Relaxed crystal structures

Ca2InTaO6 (P21/c), relaxed in r2SCAN:
{"group": "P2_1/n", "cell": {"a": 5.514, "b": 5.718, "c": 7.918, "beta": 90.18}, "sites": [["Ca", "4e", 0.4857, 0.0544, 0.2527], ["In", "2a", 0, 0, 0], ["Ta", "2d", 0, 0, 0.5], ["O", "4e", 0.8944, 0.9595, 0.2611], ["O", "4e", 0.6855, 0.2126, 0.9404], ["O", "4e", 0.2082, 0.3102, 0.0512]]}
